Relaxed structures from a DFT study of Mg on Ga's site next to O on N's site in GaN (P63mc)

They can include metastable forms and reference structures, such as a clean host or a free molecule. Learned potentials proposed many of the starting structures, and made any amorphous part.

A periodic cell (Ga77MgN77O), relaxed in HSE06:
156
Lattice="11.1469 -2.7582 5.178 -1.5924 -8.2745 10.356 6.3697 -5.5163 -10.356" pbc="T T T"
N 7.964 -6.437 -8.404
Ga 6.371 -7.355 -7.769
N 6.371 -7.356 -5.815
N 9.557 -7.358 -5.819
N 12.739 -7.348 -5.803
N 4.781 -4.594 -5.802
Ga 6.369 -9.196 -5.18
Ga 9.554 -9.194 -5.172
Ga 4.779 -6.44 -5.188
Ga 7.966 -6.438 -5.183
Ga 11.148 -6.434 -5.177
N 6.367 -9.193 -3.225
N 9.553 -9.195 -3.222
N 12.739 -9.194 -3.226
N 15.927 -9.191 -3.221
N 4.775 -6.439 -3.218
N 7.964 -6.444 -3.237
N 11.145 -6.434 -3.223
N 3.179 -3.676 -3.218
N 6.368 -3.677 -3.199
Ga 4.769 -4.6 -2.671
Ga 4.776 -10.115 -2.591
Ga 7.961 -10.112 -2.589
Ga 11.148 -10.114 -2.591
Ga 14.331 -10.113 -2.593
Ga 6.379 -7.356 -2.596
Ga 9.556 -7.357 -2.587
Ga 12.738 -7.355 -2.593
Ga 15.926 -7.353 -2.586
Ga 7.984 -4.608 -2.575
O 4.687 -4.646 -0.674
N 8.024 -4.643 -0.665
N 6.369 -12.87 -0.637
N 4.777 -10.11 -0.636
N 7.957 -10.104 -0.636
N 11.151 -10.116 -0.637
N 14.336 -10.11 -0.635
N 3.176 -7.355 -0.64
N 9.565 -7.373 -0.636
N 12.742 -7.355 -0.636
N 6.366 -7.339 -0.641
N 11.164 -4.596 -0.636
N 3.195 -1.845 -0.64
Ga 4.775 -11.953 -0.001
Ga 11.149 -11.955 -0.005
Ga 14.334 -11.951 -0.002
Ga 7.956 -11.943 0.001
Ga 6.37 -9.191 -0.001
Ga 9.559 -9.2 -0.001
Ga 12.739 -9.195 -0.006
Ga 4.766 -6.504 0.014
Ga 7.984 -6.427 -0.003
Ga 11.145 -6.434 -0.006
Ga 14.327 -6.431 -0.01
Mg 6.377 -3.672 -0.018
Ga 9.549 -3.69 -0.009
Ga 3.117 -3.65 0.015
Ga 1.592 -0.914 -0.001
N 4.773 -6.426 1.94
N 3.189 -3.684 1.941
N 9.553 -14.706 1.953
N 4.777 -11.951 1.954
N 11.146 -11.953 1.951
N 14.331 -11.952 1.953
N 7.958 -11.949 1.954
N 3.185 -9.191 1.952
N 6.366 -9.188 1.951
N 9.554 -9.195 1.952
N 12.737 -9.195 1.951
N 1.59 -6.436 1.952
N 7.964 -6.437 1.953
N 11.145 -6.435 1.951
N 6.359 -3.683 2.015
N 9.554 -3.679 1.953
Ga 6.37 -12.87 2.589
Ga 9.554 -12.871 2.586
Ga 12.736 -12.879 2.584
Ga 4.778 -10.112 2.589
Ga 7.961 -10.11 2.586
Ga 11.143 -10.117 2.586
Ga 14.322 -10.12 2.582
Ga 3.181 -7.353 2.59
Ga 9.551 -7.355 2.586
Ga 12.727 -7.358 2.58
Ga 6.375 -7.348 2.587
Ga 1.59 -4.599 2.591
Ga 4.793 -4.586 2.607
Ga 7.948 -4.588 2.588
Ga 11.141 -4.594 2.586
Ga 6.368 -1.854 2.588
Ga 3.193 -1.834 2.586
N 14.332 -15.628 4.542
N 6.369 -12.87 4.544
N 9.553 -12.87 4.539
N 12.738 -12.871 4.541
N 1.597 -10.111 4.541
N 4.78 -10.113 4.543
N 7.962 -10.111 4.536
N 11.145 -10.115 4.54
N 3.186 -7.352 4.538
N 6.367 -7.35 4.537
N 9.553 -7.358 4.541
N 12.733 -7.361 4.537
N 1.593 -4.595 4.54
N 11.151 -4.597 4.543
N 4.768 -4.602 4.557
N 7.97 -4.599 4.553
Ga 12.738 -14.712 5.179
Ga 11.144 -11.955 5.177
Ga 14.325 -11.963 5.178
Ga 4.785 -11.947 5.186
Ga 7.964 -11.949 5.175
Ga 3.187 -9.191 5.174
Ga 6.373 -9.189 5.175
Ga 9.551 -9.195 5.178
Ga 12.727 -9.2 5.181
Ga 1.592 -6.434 5.177
Ga 4.776 -6.436 5.185
Ga 7.961 -6.433 5.178
Ga 11.133 -6.434 5.177
Ga 6.371 -3.676 5.169
Ga 9.554 -3.676 5.179
N 12.742 -14.709 7.136
N 11.148 -11.951 7.129
N 7.967 -11.948 7.12
N 3.178 -9.187 7.12
N 6.375 -9.19 7.12
N 9.555 -9.194 7.13
N 1.59 -6.433 7.129
N 4.777 -6.439 7.135
N 7.964 -6.436 7.132
N 11.148 -6.436 7.129
Ga 9.554 -12.869 7.769
Ga 12.738 -12.87 7.766
Ga 1.595 -10.102 7.761
Ga 4.778 -10.087 7.781
Ga 7.959 -10.114 7.768
Ga 11.143 -10.115 7.768
Ga -0.002 -7.352 7.764
Ga 3.182 -7.351 7.77
Ga 6.372 -7.357 7.771
Ga 9.553 -7.356 7.767
N 7.961 -10.114 9.719
N 11.148 -10.111 9.72
N 4.766 -10.035 9.691
N 9.557 -7.355 9.72
N 3.171 -7.334 9.72
N 6.379 -7.343 9.721
Ga 6.355 -9.193 10.348
Ga 11.15 -11.95 10.356
Ga 3.202 -9.176 10.353
Ga 9.548 -9.197 10.354
N 11.147 -11.951 12.311
N 6.367 -9.194 12.308
N 9.553 -9.194 12.309
Ga 7.956 -10.116 12.939

A periodic cell (Ga77MgN77O), relaxed in DD-r2SCAN (18.4% exact exchange):
156
Lattice="11.0986 -2.7462 5.1569 -1.5855 -8.2385 10.3138 6.342 -5.4924 -10.3138" pbc="T T T"
N 7.929 -6.409 -8.37
Ga 6.343 -7.323 -7.737
N 6.343 -7.325 -5.791
N 9.515 -7.327 -5.795
N 12.683 -7.316 -5.78
N 4.76 -4.574 -5.778
Ga 6.341 -9.156 -5.158
Ga 9.512 -9.154 -5.15
Ga 4.758 -6.412 -5.165
Ga 7.931 -6.41 -5.161
Ga 11.099 -6.407 -5.156
N 6.339 -9.154 -3.212
N 9.512 -9.156 -3.209
N 12.684 -9.154 -3.212
N 15.858 -9.152 -3.207
N 4.754 -6.411 -3.204
N 7.929 -6.416 -3.224
N 11.096 -6.407 -3.21
N 3.166 -3.661 -3.204
N 6.34 -3.662 -3.185
Ga 4.748 -4.58 -2.657
Ga 4.755 -10.072 -2.58
Ga 7.927 -10.069 -2.578
Ga 11.1 -10.071 -2.58
Ga 14.269 -10.069 -2.581
Ga 6.351 -7.325 -2.585
Ga 9.514 -7.325 -2.575
Ga 12.682 -7.324 -2.581
Ga 15.857 -7.321 -2.574
Ga 7.949 -4.588 -2.565
O 4.665 -4.628 -0.672
N 7.99 -4.624 -0.662
N 6.341 -12.815 -0.634
N 4.756 -10.066 -0.633
N 7.922 -10.061 -0.634
N 11.102 -10.073 -0.635
N 14.273 -10.066 -0.632
N 3.162 -7.323 -0.637
N 6.338 -7.307 -0.638
N 9.523 -7.342 -0.633
N 12.686 -7.324 -0.633
N 11.115 -4.576 -0.633
N 3.181 -1.838 -0.637
Ga 4.754 -11.901 0
Ga 7.921 -11.892 0.002
Ga 11.1 -11.903 -0.004
Ga 14.271 -11.9 -0.001
Ga 6.342 -9.151 0
Ga 9.518 -9.161 0
Ga 12.683 -9.156 -0.005
Ga 4.745 -6.475 0.014
Ga 7.949 -6.4 -0.002
Ga 11.097 -6.406 -0.006
Ga 14.265 -6.404 -0.009
Mg 6.346 -3.658 -0.019
Ga 9.507 -3.675 -0.008
Ga 3.104 -3.635 0.015
Ga 1.585 -0.911 -0.001
N 9.511 -14.642 1.945
N 4.756 -11.899 1.946
N 7.923 -11.897 1.946
N 11.098 -11.901 1.943
N 14.269 -11.901 1.946
N 3.171 -9.152 1.944
N 9.513 -9.156 1.944
N 12.682 -9.155 1.944
N 6.338 -9.149 1.943
N 1.583 -6.408 1.944
N 4.751 -6.398 1.932
N 7.929 -6.41 1.946
N 11.096 -6.408 1.943
N 3.175 -3.669 1.933
N 9.512 -3.664 1.945
N 6.331 -3.667 2.007
Ga 6.342 -12.814 2.58
Ga 9.512 -12.816 2.577
Ga 12.68 -12.823 2.575
Ga 4.757 -10.069 2.58
Ga 7.926 -10.066 2.576
Ga 11.094 -10.074 2.576
Ga 14.26 -10.076 2.572
Ga 3.167 -7.321 2.58
Ga 6.347 -7.317 2.577
Ga 9.509 -7.323 2.576
Ga 12.672 -7.327 2.571
Ga 1.583 -4.58 2.581
Ga 4.772 -4.567 2.597
Ga 7.913 -4.569 2.578
Ga 11.093 -4.574 2.576
Ga 3.178 -1.827 2.576
Ga 6.34 -1.847 2.578
N 14.27 -15.561 4.524
N 6.341 -12.815 4.526
N 9.512 -12.815 4.521
N 12.682 -12.816 4.523
N 1.589 -10.068 4.523
N 4.759 -10.07 4.525
N 7.927 -10.067 4.518
N 11.096 -10.071 4.521
N 3.171 -7.321 4.519
N 6.339 -7.319 4.519
N 9.511 -7.326 4.522
N 12.678 -7.33 4.519
N 1.586 -4.575 4.522
N 4.747 -4.582 4.539
N 7.935 -4.58 4.534
N 11.102 -4.578 4.524
Ga 6.343 -3.661 5.149
Ga 12.682 -14.649 5.159
Ga 4.763 -11.896 5.166
Ga 7.929 -11.898 5.154
Ga 11.095 -11.903 5.156
Ga 14.263 -11.911 5.157
Ga 3.173 -9.151 5.154
Ga 9.509 -9.156 5.157
Ga 12.672 -9.16 5.161
Ga 6.345 -9.15 5.154
Ga 1.585 -6.407 5.157
Ga 4.755 -6.409 5.165
Ga 7.926 -6.406 5.158
Ga 11.085 -6.406 5.157
Ga 9.513 -3.661 5.158
N 12.686 -14.646 7.107
N 7.932 -11.896 7.091
N 11.1 -11.9 7.1
N 6.347 -9.151 7.091
N 9.513 -9.154 7.101
N 3.164 -9.148 7.091
N 1.583 -6.405 7.1
N 4.756 -6.412 7.106
N 7.929 -6.408 7.103
N 11.1 -6.409 7.1
Ga 9.512 -12.814 7.738
Ga 12.682 -12.815 7.735
Ga 1.588 -10.059 7.73
Ga 7.925 -10.07 7.737
Ga 11.094 -10.071 7.737
Ga 4.757 -10.044 7.75
Ga -0.003 -7.321 7.733
Ga 3.168 -7.32 7.739
Ga 6.344 -7.325 7.74
Ga 9.511 -7.325 7.737
N 7.926 -10.07 9.68
N 11.1 -10.067 9.681
N 4.745 -9.99 9.652
N 3.157 -7.302 9.681
N 6.351 -7.311 9.682
N 9.515 -7.324 9.681
Ga 11.101 -11.898 10.314
Ga 6.328 -9.154 10.307
Ga 9.507 -9.158 10.313
Ga 3.188 -9.137 10.312
N 11.098 -11.9 12.261
N 6.34 -9.155 12.259
N 9.511 -9.154 12.259
Ga 7.922 -10.073 12.887

A periodic cell (Ga77MgN77O), relaxed in r2SCAN:
156
Lattice="11.1433 -2.7573 5.1844 -1.5919 -8.2718 10.3687 6.3676 -5.5145 -10.3687" pbc="T T T"
N 7.961 -6.435 -8.415
Ga 6.368 -7.353 -7.777
N 6.369 -7.354 -5.823
N 9.554 -7.356 -5.827
N 12.735 -7.346 -5.811
N 4.78 -4.592 -5.81
Ga 6.367 -9.193 -5.184
Ga 9.55 -9.191 -5.177
Ga 4.778 -6.438 -5.192
Ga 7.963 -6.436 -5.188
Ga 11.144 -6.433 -5.182
N 6.365 -9.191 -3.23
N 9.55 -9.193 -3.227
N 12.735 -9.191 -3.23
N 15.921 -9.188 -3.225
N 4.773 -6.438 -3.223
N 7.961 -6.442 -3.242
N 11.141 -6.433 -3.228
N 3.178 -3.675 -3.223
N 6.366 -3.676 -3.203
Ga 4.767 -4.599 -2.672
Ga 4.774 -10.112 -2.593
Ga 7.959 -10.109 -2.591
Ga 11.145 -10.112 -2.592
Ga 14.327 -10.11 -2.594
Ga 6.377 -7.354 -2.598
Ga 9.552 -7.355 -2.588
Ga 12.734 -7.353 -2.594
Ga 15.921 -7.351 -2.587
Ga 7.982 -4.607 -2.577
O 4.686 -4.644 -0.675
N 8.021 -4.642 -0.666
N 6.367 -12.867 -0.639
N 4.775 -10.107 -0.638
N 7.954 -10.101 -0.638
N 11.147 -10.113 -0.639
N 14.331 -10.107 -0.637
N 3.174 -7.353 -0.642
N 9.562 -7.372 -0.638
N 12.738 -7.353 -0.637
N 6.364 -7.337 -0.642
N 11.16 -4.594 -0.637
N 3.194 -1.845 -0.641
Ga 11.145 -11.951 -0.003
Ga 4.773 -11.949 0
Ga 7.953 -11.939 0.003
Ga 14.329 -11.948 0
Ga 6.367 -9.189 0.001
Ga 9.556 -9.198 0.001
Ga 12.734 -9.193 -0.004
Ga 4.764 -6.503 0.016
Ga 7.982 -6.425 -0.002
Ga 11.142 -6.432 -0.005
Ga 14.323 -6.43 -0.008
Mg 6.371 -3.673 -0.019
Ga 9.545 -3.69 -0.007
Ga 3.115 -3.649 0.016
Ga 1.591 -0.915 0
N 4.771 -6.424 1.943
N 3.188 -3.683 1.943
N 9.55 -14.701 1.955
N 4.775 -11.947 1.955
N 7.955 -11.945 1.956
N 11.142 -11.95 1.952
N 14.326 -11.949 1.955
N 3.184 -9.189 1.954
N 6.364 -9.186 1.952
N 9.551 -9.193 1.954
N 12.733 -9.192 1.953
N 1.589 -6.434 1.954
N 7.961 -6.435 1.955
N 11.141 -6.433 1.953
N 6.357 -3.682 2.014
N 9.55 -3.678 1.954
Ga 6.367 -12.866 2.595
Ga 9.55 -12.868 2.591
Ga 12.731 -12.875 2.589
Ga 4.776 -10.109 2.595
Ga 7.958 -10.107 2.591
Ga 11.139 -10.115 2.591
Ga 14.317 -10.117 2.587
Ga 3.18 -7.351 2.595
Ga 9.548 -7.353 2.591
Ga 12.723 -7.356 2.585
Ga 6.373 -7.346 2.591
Ga 1.589 -4.598 2.596
Ga 4.792 -4.585 2.611
Ga 7.944 -4.587 2.593
Ga 11.137 -4.593 2.59
Ga 6.366 -1.855 2.593
Ga 3.191 -1.834 2.591
N 14.327 -15.624 4.547
N 6.367 -12.866 4.549
N 9.55 -12.866 4.544
N 12.733 -12.867 4.546
N 1.596 -10.108 4.546
N 4.778 -10.11 4.548
N 7.959 -10.108 4.541
N 11.141 -10.112 4.545
N 3.184 -7.35 4.543
N 9.55 -7.356 4.545
N 12.729 -7.359 4.541
N 6.365 -7.348 4.542
N 1.593 -4.594 4.545
N 11.147 -4.596 4.547
N 4.767 -4.601 4.562
N 7.967 -4.598 4.557
Ga 12.733 -14.708 5.187
Ga 11.14 -11.951 5.185
Ga 14.32 -11.96 5.186
Ga 4.783 -11.944 5.195
Ga 7.962 -11.946 5.183
Ga 3.185 -9.188 5.182
Ga 6.37 -9.187 5.183
Ga 9.548 -9.193 5.186
Ga 12.723 -9.197 5.189
Ga 1.591 -6.433 5.185
Ga 4.774 -6.435 5.193
Ga 7.958 -6.432 5.187
Ga 11.129 -6.432 5.185
Ga 6.369 -3.676 5.178
Ga 9.551 -3.675 5.187
N 12.738 -14.705 7.144
N 7.964 -11.945 7.128
N 11.144 -11.948 7.137
N 3.177 -9.184 7.128
N 6.373 -9.188 7.128
N 9.552 -9.191 7.138
N 1.589 -6.431 7.137
N 4.776 -6.438 7.143
N 7.961 -6.434 7.14
N 11.144 -6.435 7.137
Ga 9.55 -12.865 7.78
Ga 12.734 -12.866 7.777
Ga 1.594 -10.099 7.772
Ga 4.776 -10.083 7.792
Ga 7.957 -10.111 7.779
Ga 11.139 -10.112 7.779
Ga -0.003 -7.35 7.775
Ga 6.37 -7.355 7.782
Ga 9.55 -7.354 7.779
Ga 3.181 -7.349 7.781
N 7.958 -10.111 9.73
N 11.144 -10.108 9.731
N 4.764 -10.032 9.703
N 9.554 -7.353 9.732
N 3.169 -7.331 9.731
N 6.377 -7.341 9.732
Ga 11.146 -11.946 10.37
Ga 3.201 -9.174 10.367
Ga 6.353 -9.191 10.362
Ga 9.545 -9.195 10.369
N 11.143 -11.948 12.325
N 6.365 -9.192 12.323
N 9.549 -9.191 12.323
Ga 7.953 -10.113 12.957
